Relaxed crystal structures

Ag2GaAlTe4 (I-4), relaxed in r2SCAN+rVV10:
{"group": "I-4", "cell": {"a": 6.339, "c": 12.021}, "sites": [["Ag", "2a", 0, 0, 0], ["Ag", "2c", 0, 0.5, 0.25], ["Ga", "2b", 0, 0, 0.5], ["Al", "2d", 0, 0.5, 0.75], ["Te", "8g", 0.2305, 0.25, 0.6254]]}

Ag2CdGeTe3Se (P1), relaxed in r2SCAN+rVV10:
{"group": "P1", "cell": {"a": 6.313, "b": 6.289, "c": 7.562, "alpha": 64.94, "beta": 65.28, "gamma": 90.32}, "sites": [["Ag", "1a", 0, 0, 0], ["Ag", "1a", 0.8045, 0.2639, 0.4755], ["Cd", "1a", 0.2608, 0.7947, 0.4813], ["Ge", "1a", 0.4971, 0.5017, -0.004], ["Se", "1a", 0.1623, 0.1645, 0.213], ["Te", "1a", 0.6137, 0.6068, 0.2477], ["Te", "1a", 0.405, 0.887, 0.7502], ["Te", "1a", 0.8699, 0.3969, 0.7532]]}
